Relaxed crystal structures

ZrReGe (P-62m), relaxed in r2SCAN:
{"group": "P-62m", "cell": {"a": 7.072, "c": 3.466}, "sites": [["Zr", "3f", 0.4025, 0, 0], ["Re", "3g", 0.7435, 0, 0.5], ["Ge", "1a", 0, 0, 0], ["Ge", "2d", "1/3", "2/3", 0.5]]}

ZrRhCu (Pnma), relaxed in r2SCAN:
{"group": "Pnma", "cell": {"a": 6.748, "b": 3.577, "c": 7.995}, "sites": [["Zr", "4c", 0.0661, 0.25, 0.6938], ["Cu", "4c", 0.1109, 0.25, 0.0676], ["Rh", "4c", 0.722, 0.25, 0.1171]]}

ZrRuCu (Cmcm), relaxed in r2SCAN:
{"group": "Cmcm", "cell": {"a": 4.227, "b": 8.982, "c": 5.046}, "sites": [["Zr", "4c", 0, 0.2984, 0.25], ["Ru", "4c", 0, 0.6003, 0.25], ["Cu", "4a", 0, 0, 0]]}
